Relaxed structures: Cu3AsS4

The Cu and As atoms of Cu3AsS4 were arranged in different patterns on the sites that they share. All patterns used one cell of 16 atoms with 8 of these sites, and the atoms and the lattice relaxed.

Cu3AsS4 (Fmm2), relaxed in LDA (SIESTA):
{"group": "Fmm2", "cell": {"a": 7.373, "b": 7.378, "c": 10.394}, "sites": [["As", "4a", 0, 0, 0.5], ["Cu", "4a", 0, 0, 0.9998], ["Cu", "8b", 0.25, 0.25, 0.25], ["S", "8c", 0, 0.2446, 0.871], ["S", "8d", 0.2446, 0, 0.1291]]}

Cu3AsS4 (Amm2), relaxed in r2SCAN (VASP):
{"group": "Amm2", "cell": {"a": 3.971, "b": 7.375, "c": 10.058}, "sites": [["As", "2b", 0.5, 0, 0], ["Cu", "2b", 0.5, 0, 0.4919], ["Cu", "4d", 0, 0.2357, 0.2485], ["S", "2a", 0, 0, 0.3867], ["S", "2a", 0, 0, 0.8715], ["S", "4e", 0.5, 0.2481, 0.6316]]}

Cu3AsS4 (Amm2), relaxed in PBEsol (VASP) (doubtful: it relaxed to a cell whose proportions differ from the given one's by over 8%):
{"group": "Amm2", "cell": {"a": 3.861, "b": 7.38, "c": 10.179}, "sites": [["As", "2b", 0.5, 0, 0.0057], ["Cu", "2b", 0.5, 0, 0.4923], ["Cu", "4d", 0, 0.2374, 0.2487], ["S", "2a", 0, 0, 0.3821], ["S", "2a", 0, 0, 0.8662], ["S", "4e", 0.5, 0.2382, 0.6333]]}

Cu3AsS4 (Pmm2), relaxed in r2SCAN (VASP):
{"group": "Pmm2", "cell": {"a": 4.028, "b": 7.373, "c": 4.935}, "sites": [["As", "1d", 0.5, 0.5, 0.4927], ["Cu", "1c", 0.5, 0, 0.4662], ["Cu", "2g", 0, 0.2477, 0.9893], ["S", "1a", 0, 0, 0.2499], ["S", "1b", 0, 0.5, 0.259], ["S", "2h", 0.5, 0.2507, 0.758]]}

Cu3AsS4 (Pmm2), relaxed in PBEsol (VASP) (doubtful: it relaxed to a cell whose proportions differ from the given one's by over 8%):
{"group": "Pmm2", "cell": {"a": 3.836, "b": 7.391, "c": 5.101}, "sites": [["As", "1d", 0.5, 0.5, 0.5115], ["Cu", "1c", 0.5, 0, 0.4739], ["Cu", "2g", 0, 0.2457, 0.9921], ["S", "1a", 0, 0, 0.2434], ["S", "1b", 0, 0.5, 0.2356], ["S", "2h", 0.5, 0.2392, 0.7568]]}

Cu3AsS4 (Pc), relaxed in r2SCAN (VASP):
{"group": "Pc", "cell": {"a": 6.323, "b": 7.162, "c": 6.902, "beta": 112.04}, "sites": [["As", "2a", 0.02, 0.3105, 0.0346], ["Cu", "2a", 0.4913, 0.1093, 0.9949], ["Cu", "2a", 0.5263, 0.3887, 0.5146], ["Cu", "2a", 0.9686, 0.1511, 0.4787], ["S", "2a", 0.1018, 0.0862, 0.8286], ["S", "2a", 0.1401, 0.423, 0.4389], ["S", "2a", 0.5893, 0.1395, 0.3464], ["S", "2a", 0.6353, 0.3587, 0.8736]]}

Cu3AsS4 (Pc), relaxed in PBEsol (VASP) (doubtful: it relaxed to a cell whose proportions differ from the given one's by over 8%):
{"group": "Pc", "cell": {"a": 6.272, "b": 7.088, "c": 6.847, "beta": 113.32}, "sites": [["As", "2a", 0.031, 0.3026, 0.0456], ["Cu", "2a", 0.4873, 0.1084, 0.9917], ["Cu", "2a", 0.53, 0.391, 0.5197], ["Cu", "2a", 0.9668, 0.1573, 0.4753], ["S", "2a", 0.0974, 0.0774, 0.8217], ["S", "2a", 0.1398, 0.426, 0.4337], ["S", "2a", 0.5834, 0.1416, 0.344], ["S", "2a", 0.6369, 0.3569, 0.8786]]}

Cu3AsS4 (Pc), relaxed in LDA (SIESTA):
{"group": "Pc", "cell": {"a": 6.238, "b": 7.014, "c": 6.854, "beta": 114.4}, "sites": [["As", "2a", 0.0393, 0.2955, 0.0514], ["Cu", "2a", 0.4829, 0.105, 0.9874], ["Cu", "2a", 0.5381, 0.392, 0.5264], ["Cu", "2a", 0.9639, 0.1668, 0.4769], ["S", "2a", 0.0906, 0.0673, 0.8162], ["S", "2a", 0.1438, 0.4287, 0.4324], ["S", "2a", 0.5767, 0.1447, 0.338], ["S", "2a", 0.6374, 0.354, 0.8818]]}
